Relaxed structures from a DFT study of interstitial H near the interface of Si3N4 on the polar faces of GaN

They can include metastable forms and reference structures, such as a clean host or a free molecule. Learned potentials proposed many of the starting structures, and made any amorphous part.

A periodic cell (Ga75H22N146Si50, charge -1), relaxed in r2SCAN:
293
Lattice="11.4786 0 0 -0.4415 11.4701 0 -0.2932 -0.2245 23.9293" pbc="T T T"
H 7.26 10.245 0.037
N 10.167 1.238 0.445
N 0.041 6.633 0.519
N 9.187 4.406 0.668
N 6.114 4.973 0.742
N 10.557 9.666 0.74
N 1.702 0.434 0.83
N 7.009 1.961 0.802
N 3.847 2.711 0.834
N 0.78 3.554 0.813
N 2.176 8.85 0.849
N 4.313 11.085 0.786
N 3.049 5.782 0.867
N 8.307 7.357 0.895
N 5.283 8.075 0.917
N 7.428 10.385 1.022
Ga 8.746 2.517 1.285
Ga 10.141 7.869 1.3
Ga 9.24 10.977 1.321
Ga 0.415 1.676 1.36
Ga 5.702 3.166 1.412
Ga 10.966 4.866 1.393
Ga 7.833 5.563 1.428
Ga 4.746 6.26 1.426
Ga 1.77 7.026 1.402
Ga 0.853 10.187 1.39
Ga 6.549 0.265 1.458
Ga 3.383 0.9 1.462
Ga 2.591 4.087 1.467
Ga 3.929 9.33 1.509
Ga 7.025 8.593 1.611
N 10.134 7.937 3.221
N 0.371 1.728 3.336
N 8.811 2.55 3.291
N 11.031 4.781 3.276
N 7.793 5.527 3.312
N 9.224 10.966 3.298
N 6.55 0.194 3.409
N 3.486 0.943 3.409
N 5.653 3.244 3.369
N 2.591 3.995 3.409
N 4.79 6.319 3.393
N 1.651 7.078 3.377
N 3.919 9.356 3.426
N 0.838 10.135 3.362
N 7.043 8.582 3.505
Ga 1.694 0.449 3.994
Ga 10.091 1.266 3.992
Ga 7.037 2.007 3.962
Ga 3.911 2.729 4.032
Ga 0.819 3.501 3.982
Ga 9.237 4.388 4.011
Ga 6.082 5.025 4.006
Ga 2.999 5.814 3.992
Ga -0.167 6.58 4.041
Ga 2.116 8.844 4.025
Ga 10.542 9.669 3.953
Ga 7.472 10.409 4.015
Ga 8.456 7.246 4.059
Ga 5.255 8.075 4.068
Ga 4.357 11.152 4.059
H 9.657 6.096 4.655
N 7.007 1.988 5.939
N 10.533 9.645 5.929
N 1.693 0.461 5.969
N 10.1 1.219 5.963
N 3.907 2.745 5.986
N 0.812 3.515 5.951
N 9.209 4.238 5.988
N 6.124 5.036 5.96
N 3.034 5.806 5.961
N -0.016 6.6 6.022
N 8.308 7.386 6.032
N 5.221 8.102 6.006
N 2.137 8.884 5.978
N 7.454 10.428 5.972
N 4.347 11.165 6.006
Ga 6.562 0.217 6.6
Ga 3.45 0.969 6.623
Ga 0.382 1.738 6.62
Ga 8.765 2.478 6.601
Ga 5.682 3.252 6.59
Ga 2.577 4.028 6.598
Ga 10.979 4.801 6.591
Ga 7.899 5.563 6.568
Ga 4.796 6.301 6.599
Ga 1.736 7.094 6.612
Ga 10.103 7.87 6.605
Ga 6.99 8.646 6.599
Ga 3.895 9.377 6.613
Ga 0.808 10.15 6.617
Ga 9.224 10.907 6.606
N 5.672 3.241 8.55
N 7.883 5.567 8.517
N 6.99 8.641 8.55
N 6.55 0.2 8.569
N 3.45 0.97 8.584
N 0.394 1.73 8.603
N 8.762 2.488 8.561
N 2.582 4.021 8.564
N 11 4.791 8.556
N 4.796 6.292 8.555
N 1.735 7.096 8.56
N 10.116 7.911 8.567
N 3.894 9.364 8.56
N 0.821 10.153 8.598
N 9.22 10.91 8.576
Ga 9.21 4.3 9.126
Ga -0.045 6.605 9.135
Ga 8.336 7.361 9.117
Ga 5.233 8.087 9.147
Ga 10.093 1.226 9.2
Ga 6.995 1.981 9.194
Ga 3.903 2.755 9.214
Ga 0.838 3.517 9.242
Ga 6.136 5.021 9.159
Ga 3.023 5.802 9.203
Ga 2.139 8.866 9.229
Ga 7.448 10.405 9.193
Ga 4.323 11.145 9.177
Ga 1.712 0.446 9.284
Ga 10.551 9.681 9.285
N 8.349 7.379 11.041
N 10.072 1.242 11.144
N 9.203 4.34 11.057
N 6.146 4.987 11.115
N -0.053 6.637 11.063
N 5.247 8.048 11.088
N 4.283 11.096 11.117
N 6.997 1.961 11.167
N 3.902 2.76 11.175
N 0.834 3.527 11.246
N 3.012 5.802 11.152
N 2.151 8.837 11.19
N 7.438 10.397 11.166
N 1.728 0.432 11.278
N 10.562 9.745 11.327
Ga 10.966 4.869 11.649
Ga 6.483 0.154 11.716
Ga 8.78 2.564 11.697
Ga 7.878 5.624 11.713
Ga 4.802 6.252 11.707
Ga 10.097 7.898 11.73
Ga 7.004 8.588 11.702
Ga 5.674 3.221 11.776
Ga 1.681 7.052 11.815
Ga 3.937 9.285 11.755
Ga 3.502 0.969 11.861
Ga 0.357 1.713 11.858
Ga 2.608 4.053 11.923
Ga 9.135 11 11.87
Ga 0.933 10.106 12.012
H 0.212 1.518 13.396
N 6.104 -0.027 13.546
H 3.82 1.135 13.452
N 8.949 2.946 13.553
N 10.797 5.197 13.586
N 8.085 5.773 13.634
N 5.015 6.098 13.606
N 10.002 7.817 13.631
N 6.988 8.278 13.596
N 1.407 7.12 13.742
N 2.955 4.268 13.8
N 4.063 8.675 13.75
N 9.027 -0.012 13.939
N 5.581 3.131 13.865
H -0.011 4.532 14.001
N 1.573 9.808 13.965
H 6.552 3.373 14.093
Si 9.153 4.568 14.08
Si 8.405 7.415 14.148
H 4.268 9.613 14.131
Si 5.501 7.605 14.195
Si -0.214 6.832 14.263
H 0.447 2.651 14.444
Si 4.561 4.642 14.354
Si 2.388 8.328 14.483
H 9.325 10.96 14.486
Si 5.58 1.311 14.558
Si 6.96 11.165 14.618
Si 8.83 1.707 14.709
N 0.553 3.388 15.149
N 7.247 1.364 15.27
Si 2.177 3.893 15.264
Si 0.895 10.587 15.255
N 1.518 0.794 15.502
N 9.206 4.321 15.748
N 10.671 10.632 15.681
N 3.367 2.723 15.844
N 4.652 0.438 15.9
N 10.094 1.826 15.909
N 5.698 7.638 15.908
N 8.473 7.852 15.857
N 6.592 10.163 15.928
N -0.383 6.781 16.014
N 4.713 4.818 16.085
Si 10.615 3.449 16.169
N 2.806 8.03 16.173
Si -0.105 0.794 16.281
Si 3.02 1.16 16.275
H 9.053 5.112 16.359
N 1.956 5.242 16.395
Si 7.042 8.578 16.443
Si 9.81 7.576 16.898
Si 4.379 7.914 16.901
N 1.292 10.019 16.898
Si 5.273 10.852 16.918
Si 4.54 3.325 16.974
H 6.421 2.041 17.054
Si 0.504 5.741 17.15
Si 3.452 5.379 17.2
Si -0.361 10.189 17.302
N 4.252 9.564 17.53
N 11.077 4.197 17.608
Si 2.514 9.155 17.603
N 5.696 2.343 17.71
H 6.819 6.034 17.831
N 2.593 1.334 17.922
N 10.306 8.906 17.941
N -0.143 0.307 18.004
N 9.403 6.423 18.086
N 4.07 6.683 18.098
N 6.856 0.108 18.171
N 3.498 3.984 18.192
N 7.091 8.757 18.154
H 2.054 0.591 18.34
N 0.611 6.736 18.583
H 8.739 2.126 18.665
Si 7.932 5.978 18.792
Si 2.677 2.712 18.93
Si 7.374 10.35 18.882
Si 10.065 3.873 19.047
Si 5.91 1.262 19.149
N 9.647 2.193 19.117
N 8.359 4.412 19.329
N 2.113 8.836 19.335
Si 10.366 0.674 19.424
Si 10.574 6.499 19.371
N 8.982 10.661 19.503
Si 10.113 9.284 19.646
Si 6.509 8.114 19.722
Si 4.284 6.262 19.822
N 4.981 -0.084 19.948
Si 1.611 7.253 19.939
N 1.305 3.011 19.955
N 3.828 2.275 20.103
N 10.936 4.962 20.066
N 5.432 4.885 20.153
N 7.505 6.847 20.243
N 2.573 5.844 20.263
N 9.905 7.758 20.314
N 4.901 7.909 20.27
N 6.644 9.743 20.319
N 6.407 2.46 20.36
Si 7.121 4.024 20.434
N 2.148 0.303 20.502
Si 1.131 4.637 20.605
N -0.024 9.877 20.597
Si 1.724 10.048 20.586
Si 4.9 3.352 20.745
Si 3.782 0.721 20.797
Si 4.785 9.724 20.808
Si 1.135 1.582 21.049
N 10.994 0.922 21.134
H -0.381 10.695 21.108
N 0.714 7.354 21.549
Si 8.703 7.356 21.47
H 0.173 8.218 21.514
N 3.143 9.865 21.677
Si 7.264 10.086 21.922
N 8.369 0.275 22.156
N 7.364 4.294 22.165
N 0.784 4.816 22.309
N 9.557 6.011 22.346
N 8.21 8.736 22.307
N 4.512 3.625 22.396
N 5.533 10.135 22.405
H 7.578 0.803 22.547
N 4.086 0.926 22.47
Si 9.808 1.252 22.514
N 1.687 2.288 22.522
N 10.129 3.025 22.505
H 5.491 6.109 22.541
Si -0.15 6.226 22.647
Si 8.973 4.385 22.831
Si 5.778 4.714 22.933
Si 3.433 2.393 23.046
Si 0.392 3.339 23.031
Si 4.057 10.816 22.969
H 10.213 9.468 23.648
H 7.928 7.309 23.821
H 5.044 7.91 23.828
H 1.941 8.609 23.757

A periodic cell (Ga75H22N146Si50, net moment 1 μB), relaxed in r2SCAN:
293
Lattice="11.4786 0 0 -0.4415 11.4701 0 -0.2932 -0.2245 23.9293" pbc="T T T"
H 7.245 10.299 0.017
N 10.155 1.23 0.432
N 0.033 6.63 0.54
N 9.183 4.404 0.682
N 1.684 0.432 0.825
N 6.99 1.966 0.793
N 3.837 2.716 0.829
N 0.761 3.568 0.826
N 6.131 4.98 0.761
N 3.06 5.787 0.846
N 2.167 8.86 0.828
N 10.539 9.636 0.78
N 4.305 11.088 0.772
N 8.305 7.355 0.923
N 5.267 8.08 0.888
N 7.417 10.404 1.006
Ga 8.735 2.499 1.246
Ga 0.398 1.678 1.338
Ga 10.135 7.84 1.344
Ga 9.231 10.972 1.311
Ga 6.529 0.273 1.442
Ga 3.373 0.898 1.434
Ga 5.688 3.171 1.405
Ga 2.583 4.095 1.442
Ga 10.951 4.874 1.416
Ga 4.753 6.264 1.408
Ga 1.784 7.033 1.36
Ga 0.841 10.186 1.383
Ga 7.845 5.56 1.456
Ga 3.918 9.338 1.487
Ga 7 8.615 1.555
N 0.33 1.737 3.304
N 8.789 2.506 3.265
N 10.968 4.832 3.336
N 1.691 7.096 3.346
N 10.107 7.848 3.307
N 9.218 10.934 3.292
N 6.538 0.195 3.396
N 3.494 0.93 3.375
N 5.648 3.26 3.366
N 2.574 4.03 3.378
N 7.874 5.549 3.376
N 4.817 6.319 3.378
N 3.911 9.36 3.407
N 0.815 10.13 3.358
N 7.003 8.612 3.459
Ga 1.684 0.463 3.979
Ga 10.082 1.235 3.983
Ga 7.008 1.997 3.956
Ga 3.889 2.732 4.019
Ga 0.809 3.503 3.988
Ga 9.211 4.267 3.978
Ga 6.1 5.028 4.016
Ga 3.026 5.818 3.976
Ga -0.051 6.602 4.012
Ga 8.352 7.335 4.012
Ga 2.121 8.867 4.017
Ga 10.532 9.649 3.972
Ga 7.457 10.426 4.003
Ga 4.351 11.151 4.048
Ga 5.231 8.082 4.053
H 2.114 2.211 4.83
N 7.011 1.987 5.928
N 9.21 4.276 5.931
N 3.022 5.804 5.943
N 10.525 9.646 5.933
N 1.682 0.436 5.98
N 10.094 1.224 5.95
N 3.919 2.747 5.991
N 0.794 3.524 5.967
N 6.115 5.035 5.958
N -0.068 6.587 5.96
N 8.342 7.345 5.954
N 5.226 8.095 5.988
N 2.13 8.871 5.967
N 7.454 10.414 5.955
N 4.343 11.159 5.994
Ga 6.56 0.209 6.596
Ga 3.45 0.961 6.627
Ga 0.375 1.73 6.63
Ga 8.765 2.493 6.583
Ga 5.687 3.247 6.596
Ga 2.577 4.027 6.604
Ga 10.967 4.8 6.595
Ga 7.882 5.555 6.561
Ga 4.783 6.3 6.597
Ga 1.712 7.083 6.591
Ga 10.099 7.879 6.599
Ga 7.003 8.625 6.574
Ga 3.894 9.37 6.609
Ga 0.804 10.133 6.628
Ga 9.216 10.912 6.607
N 8.76 2.497 8.537
N 5.671 3.238 8.546
N 10.989 4.793 8.547
N 7.879 5.566 8.498
N 4.788 6.288 8.544
N 1.717 7.087 8.533
N 10.108 7.905 8.549
N 6.997 8.627 8.517
N 3.892 9.357 8.549
N 6.548 0.194 8.558
N 3.446 0.966 8.58
N 0.388 1.728 8.6
N 2.577 4.019 8.56
N 0.816 10.144 8.597
N 9.215 10.909 8.568
Ga 9.203 4.301 9.129
Ga -0.054 6.603 9.139
Ga 8.334 7.354 9.12
Ga 5.234 8.082 9.138
Ga 10.085 1.227 9.197
Ga 6.995 1.978 9.188
Ga 3.899 2.751 9.216
Ga 0.832 3.516 9.242
Ga 6.129 5.019 9.157
Ga 3.013 5.801 9.199
Ga 2.135 8.857 9.224
Ga 7.444 10.397 9.185
Ga 4.319 11.14 9.176
Ga 1.707 0.441 9.284
Ga 10.544 9.679 9.286
N 8.345 7.376 11.034
N 10.063 1.242 11.136
N 9.197 4.34 11.052
N 6.142 4.985 11.107
N 3.006 5.802 11.144
N -0.059 6.635 11.058
N 5.246 8.047 11.074
N 4.278 11.093 11.111
N 6.994 1.959 11.156
N 3.897 2.757 11.171
N 0.828 3.527 11.239
N 2.147 8.831 11.18
N 7.43 10.393 11.154
N 1.718 0.428 11.266
N 10.554 9.742 11.318
Ga 6.477 0.154 11.713
Ga 8.774 2.564 11.698
Ga 10.96 4.868 11.652
Ga 7.871 5.623 11.716
Ga 4.797 6.251 11.704
Ga 10.092 7.897 11.732
Ga 6.999 8.586 11.701
Ga 5.669 3.217 11.774
Ga 1.676 7.05 11.816
Ga 3.933 9.282 11.75
Ga 3.491 0.964 11.863
Ga 0.351 1.711 11.852
Ga 2.604 4.052 11.923
Ga 9.127 10.999 11.869
Ga 0.93 10.103 12.009
H 3.769 1.118 13.443
H 0.204 1.517 13.389
N 6.103 -0.013 13.544
N 8.946 2.947 13.549
N 10.794 5.197 13.584
N 8.082 5.773 13.632
N 5.013 6.098 13.599
N 9.998 7.817 13.628
N 6.984 8.279 13.59
N 1.403 7.121 13.738
N 4.06 8.677 13.741
N 2.952 4.27 13.796
N 9.026 -0.013 13.931
N 5.58 3.129 13.862
H -0.014 4.532 14.002
N 1.568 9.81 13.956
H 6.552 3.377 14.085
Si 9.15 4.569 14.08
Si 8.402 7.416 14.147
H 4.265 9.614 14.123
Si 5.496 7.606 14.192
Si -0.217 6.833 14.263
H 0.446 2.654 14.448
Si 4.558 4.644 14.352
Si 2.385 8.331 14.479
H 9.324 10.959 14.48
Si 5.595 1.32 14.57
Si 6.96 11.165 14.615
Si 8.834 1.708 14.708
N 0.551 3.393 15.149
Si 0.895 10.591 15.249
N 7.255 1.365 15.274
Si 2.175 3.898 15.264
N 1.52 0.799 15.501
N 9.203 4.322 15.747
N 10.67 10.636 15.674
N 3.368 2.729 15.844
N 4.655 0.447 15.899
N 10.096 1.829 15.906
N 5.694 7.64 15.903
N 8.47 7.852 15.854
N 6.59 10.165 15.924
N -0.386 6.782 16.013
N 4.711 4.824 16.084
Si 10.614 3.452 16.171
N 2.805 8.034 16.167
Si -0.103 0.797 16.278
Si 3.02 1.167 16.275
H 9.046 5.112 16.359
N 1.954 5.247 16.394
Si 7.039 8.579 16.439
Si 9.806 7.578 16.896
Si 4.376 7.919 16.898
N 1.289 10.021 16.892
Si 5.272 10.855 16.915
Si 4.539 3.332 16.977
H 6.423 2.05 17.058
Si 3.449 5.385 17.199
Si 0.502 5.745 17.15
Si -0.363 10.19 17.296
N 4.249 9.568 17.528
N 11.074 4.201 17.611
Si 2.511 9.159 17.599
N 5.697 2.35 17.714
H 6.811 6.037 17.836
N 2.592 1.343 17.923
N 10.304 8.908 17.938
N -0.144 0.308 18
N 9.398 6.427 18.086
N 4.065 6.689 18.098
N 6.857 0.111 18.168
N 3.498 3.992 18.194
N 7.088 8.757 18.151
H 2.047 0.602 18.337
H 8.744 2.13 18.645
N 0.606 6.739 18.586
Si 7.927 5.982 18.793
Si 2.671 2.722 18.931
Si 7.374 10.351 18.877
Si 10.062 3.877 19.049
Si 5.917 1.265 19.147
N 9.643 2.196 19.116
N 8.356 4.417 19.333
N 2.108 8.842 19.333
Si 10.363 0.676 19.416
Si 10.568 6.503 19.37
N 8.98 10.663 19.501
Si 10.112 9.287 19.642
Si 6.504 8.116 19.717
Si 4.279 6.268 19.822
N 4.979 -0.073 19.947
Si 1.607 7.26 19.94
N 1.296 3.019 19.958
N 3.811 2.293 20.118
N 10.928 4.968 20.073
N 5.43 4.894 20.162
N 7.5 6.852 20.246
N 2.567 5.851 20.269
N 9.901 7.762 20.316
N 4.896 7.914 20.27
N 6.641 9.745 20.314
N 6.401 2.465 20.365
Si 7.117 4.029 20.434
N 2.143 0.312 20.504
Si 1.125 4.646 20.608
N -0.027 9.882 20.595
Si 1.719 10.057 20.58
Si 4.896 3.36 20.75
Si 3.777 0.732 20.791
Si 4.782 9.728 20.799
Si 1.13 1.59 21.049
N 10.988 0.929 21.131
H -0.387 10.693 21.113
Si 8.696 7.365 21.469
H 0.167 8.227 21.52
N 0.707 7.362 21.56
N 3.139 9.87 21.672
Si 7.261 10.088 21.913
N 8.361 0.281 22.137
N 7.364 4.295 22.172
N 0.775 4.825 22.317
N 8.207 8.741 22.318
N 4.518 3.632 22.408
N 9.548 6.021 22.361
N 5.531 10.14 22.4
H 7.559 0.821 22.485
N 4.079 0.933 22.468
Si 9.8 1.254 22.492
N 1.675 2.296 22.531
N 10.119 3.03 22.512
H 5.496 6.116 22.56
Si -0.161 6.233 22.647
Si 8.969 4.392 22.834
Si 5.787 4.718 22.94
Si 3.429 2.401 23.038
Si 0.379 3.348 23.035
Si 4.053 10.821 22.953
H 1.931 8.636 23.735
H 10.177 9.396 23.688
H 7.957 7.284 23.842
H 5.013 7.912 23.798

A periodic cell (Ga75H22N146Si50, charge +1), relaxed in HSE06:
293
Lattice="11.4786 0 0 -0.4415 11.4701 0 -0.2932 -0.2245 23.9293" pbc="T T T"
H 7.243 10.304 0.017
N 10.147 1.223 0.414
N 0.027 6.665 0.511
N 9.154 4.411 0.651
N 6.123 4.988 0.749
N 1.716 0.403 0.815
N 6.997 1.968 0.813
N 3.853 2.71 0.816
N 3.073 5.821 0.835
N 2.174 8.861 0.831
N 10.54 9.652 0.785
N 4.308 11.093 0.771
N 0.756 3.58 0.867
N 8.304 7.367 0.921
N 5.271 8.093 0.894
N 7.415 10.408 1.004
Ga 0.393 1.6 1.248
Ga 8.738 2.503 1.236
Ga 10.888 4.96 1.308
Ga 10.124 7.866 1.345
Ga 9.22 10.97 1.316
Ga 6.528 0.273 1.443
Ga 3.387 0.9 1.442
Ga 5.702 3.18 1.399
Ga 2.664 4.121 1.369
Ga 7.83 5.574 1.443
Ga 4.767 6.283 1.407
Ga 1.78 7.043 1.351
Ga 0.848 10.171 1.391
Ga 3.922 9.346 1.491
Ga 7 8.624 1.56
N 10.921 4.878 3.247
N 0.341 1.707 3.268
N 8.801 2.509 3.261
Ga 0.761 3.529 3.296
N 1.691 7.089 3.34
N 10.105 7.853 3.308
N 9.218 10.943 3.297
N 6.531 0.199 3.398
N 3.47 0.953 3.397
N 5.644 3.265 3.364
N 2.572 4.011 3.355
N 7.869 5.554 3.367
N 4.806 6.317 3.38
N 3.909 9.368 3.411
N 0.815 10.128 3.363
N 7.002 8.615 3.462
Ga 1.69 0.45 3.989
Ga 10.081 1.239 3.993
Ga 7.008 1.998 3.952
Ga 3.896 2.732 4.027
Ga 9.194 4.27 3.971
Ga 6.098 5.033 4.019
Ga 3.018 5.814 3.985
Ga -0.05 6.616 4.008
Ga 8.349 7.338 4.016
Ga 2.125 8.864 4.022
Ga 10.528 9.652 3.98
Ga 7.452 10.429 4.01
Ga 5.228 8.086 4.058
Ga 4.345 11.16 4.058
H 1.014 3.357 5.22
N 7.019 1.985 5.924
N 9.231 4.272 5.92
N 3.029 5.794 5.948
N 10.533 9.644 5.937
N 1.689 0.455 5.96
N 10.108 1.221 5.956
N 3.906 2.745 5.977
N 6.121 5.03 5.958
N -0.059 6.571 5.95
N 8.349 7.34 5.954
N 5.231 8.096 5.989
N 2.135 8.866 5.968
N 7.456 10.413 5.958
N 4.343 11.161 5.998
N 0.848 3.485 6.205
Ga 6.563 0.207 6.604
Ga 3.451 0.963 6.635
Ga 8.772 2.489 6.591
Ga 5.689 3.239 6.595
Ga 10.959 4.812 6.622
Ga 7.889 5.551 6.566
Ga 4.797 6.304 6.605
Ga 1.719 7.079 6.602
Ga 10.106 7.875 6.604
Ga 7.009 8.623 6.581
Ga 3.899 9.37 6.617
Ga 0.815 10.138 6.627
Ga 9.214 10.902 6.617
Ga 0.372 1.655 6.711
Ga 2.661 4.041 6.695
N 8.768 2.491 8.539
N 5.674 3.231 8.543
N 7.888 5.557 8.499
N 4.795 6.284 8.548
N 1.723 7.079 8.539
N 10.116 7.896 8.549
N 7.003 8.622 8.521
N 6.553 0.19 8.561
N 3.449 0.963 8.585
N 0.392 1.707 8.648
N 2.603 4.018 8.617
N 10.998 4.785 8.558
N 3.897 9.351 8.552
N 0.822 10.141 8.593
N 9.219 10.903 8.573
Ga 9.208 4.294 9.144
Ga 8.34 7.348 9.126
Ga 5.241 8.078 9.148
Ga 10.08 1.215 9.224
Ga 7 1.974 9.196
Ga 6.135 5.011 9.165
Ga 3.027 5.808 9.232
Ga -0.048 6.598 9.155
Ga 2.14 8.852 9.23
Ga 7.447 10.391 9.197
Ga 4.325 11.134 9.186
Ga 1.72 0.424 9.315
Ga 3.917 2.736 9.251
Ga 0.842 3.507 9.269
Ga 10.55 9.673 9.293
N 8.348 7.369 11.038
N 9.203 4.332 11.061
N 6.147 4.976 11.112
N -0.055 6.628 11.068
N 5.25 8.038 11.081
N 4.284 11.083 11.119
N 10.063 1.235 11.154
N 6.998 1.956 11.159
N 3.906 2.745 11.194
N 3.012 5.802 11.165
N 2.149 8.825 11.182
N 7.433 10.387 11.163
N 1.724 0.417 11.281
N 0.833 3.522 11.253
N 10.557 9.735 11.321
Ga 6.481 0.151 11.724
Ga 8.775 2.558 11.712
Ga 10.964 4.861 11.667
Ga 7.876 5.616 11.724
Ga 4.807 6.244 11.72
Ga 10.093 7.89 11.74
Ga 7.002 8.578 11.711
Ga 5.676 3.21 11.793
Ga 1.678 7.048 11.831
Ga 3.935 9.271 11.757
Ga 3.498 0.95 11.883
Ga 0.356 1.703 11.862
Ga 2.612 4.047 11.937
Ga 9.128 10.992 11.882
Ga 0.933 10.093 12.021
H 0.212 1.509 13.403
H 3.744 1.1 13.464
N 6.111 0.007 13.556
N 8.945 2.945 13.559
N 10.797 5.191 13.595
N 8.087 5.765 13.636
N 5.024 6.082 13.611
N 9.994 7.808 13.633
N 6.982 8.266 13.597
N 1.397 7.124 13.747
N 4.058 8.664 13.745
N 2.953 4.271 13.809
N 9.029 -0.01 13.944
N 5.582 3.121 13.883
H -0.015 4.528 14.019
N 1.569 9.806 13.961
H 6.55 3.374 14.107
Si 9.156 4.565 14.087
H 4.266 9.597 14.131
Si 8.4 7.405 14.154
Si 5.496 7.593 14.199
Si -0.222 6.828 14.269
Si 4.556 4.635 14.37
H 0.456 2.65 14.468
Si 2.382 8.329 14.486
H 9.325 10.968 14.497
Si 5.613 1.329 14.593
Si 6.963 11.173 14.627
Si 8.842 1.71 14.722
N 0.557 3.392 15.162
N 7.265 1.365 15.296
Si 2.179 3.903 15.278
Si 0.902 10.592 15.255
N 1.528 0.798 15.51
N 10.678 10.642 15.675
N 9.209 4.317 15.752
N 4.661 0.459 15.907
N 10.107 1.831 15.913
N 3.369 2.735 15.853
N 5.692 7.637 15.909
N 8.467 7.848 15.858
N 6.588 10.164 15.927
N -0.392 6.778 16.016
N 4.703 4.824 16.099
Si 10.619 3.454 16.176
N 2.805 8.035 16.174
Si -0.092 0.799 16.28
Si 3.026 1.172 16.283
H 9.049 5.104 16.366
N 1.948 5.248 16.407
Si 7.036 8.578 16.437
Si 9.804 7.576 16.896
Si 4.376 7.921 16.902
N 1.29 10.022 16.894
Si 5.272 10.857 16.916
Si 4.531 3.333 16.99
H 6.409 2.042 17.064
Si 3.442 5.386 17.208
Si 0.491 5.744 17.154
Si -0.362 10.19 17.294
N 4.247 9.57 17.525
N 11.07 4.208 17.617
Si 2.513 9.159 17.596
N 5.684 2.344 17.72
H 6.807 6.046 17.84
N 2.588 1.349 17.929
N 10.303 8.907 17.934
N -0.141 0.307 18.001
N 9.399 6.426 18.089
N 4.058 6.693 18.103
N 6.846 0.111 18.171
N 3.496 3.997 18.21
N 7.083 8.759 18.15
H 2.035 0.611 18.333
N 0.601 6.741 18.586
H 8.746 2.14 18.66
Si 7.928 5.989 18.793
Si 2.667 2.723 18.939
Si 7.367 10.352 18.872
Si 10.062 3.887 19.049
Si 5.906 1.265 19.145
N 9.649 2.204 19.119
N 8.354 4.423 19.335
N 2.109 8.843 19.33
Si 10.363 0.678 19.407
Si 10.565 6.511 19.373
N 8.976 10.667 19.493
Si 10.107 9.293 19.63
Si 6.497 8.118 19.71
Si 4.272 6.272 19.82
N 4.976 -0.074 19.948
Si 1.603 7.262 19.925
N 1.296 3.027 19.973
N 3.8 2.289 20.131
N 10.929 4.976 20.081
N 5.423 4.898 20.173
N 7.492 6.854 20.245
N 2.559 5.855 20.271
N 9.891 7.772 20.314
N 4.891 7.919 20.268
N 6.635 9.746 20.309
N 6.39 2.473 20.357
Si 7.1 4.041 20.418
N 2.134 0.315 20.509
Si 1.126 4.656 20.609
N -0.029 9.884 20.585
Si 1.715 10.058 20.57
Si 4.89 3.358 20.746
Si 3.77 0.722 20.791
Si 4.779 9.731 20.792
N 10.985 0.932 21.131
Si 1.126 1.598 21.051
H -0.387 10.694 21.101
N 0.693 7.363 21.536
Si 8.682 7.374 21.458
H 0.149 8.225 21.483
N 3.138 9.881 21.664
Si 7.256 10.086 21.903
N 8.357 0.279 22.128
N 7.352 4.297 22.156
N 0.768 4.83 22.328
N 9.536 6.024 22.35
N 8.195 8.739 22.323
H 7.548 0.831 22.43
N 4.513 3.63 22.405
N 5.529 10.14 22.396
N 4.074 0.928 22.467
Si 9.794 1.252 22.468
N 1.662 2.297 22.55
N 10.118 3.031 22.525
H 5.483 6.122 22.553
Si -0.176 6.243 22.611
Si 8.953 4.397 22.804
Si 5.779 4.723 22.92
Si 4.052 10.819 22.945
Si 3.433 2.395 23.02
Si 0.369 3.353 23.041
H 1.936 8.644 23.74
H 10.179 9.41 23.696
H 7.96 7.311 23.842
H 5.018 7.924 23.806
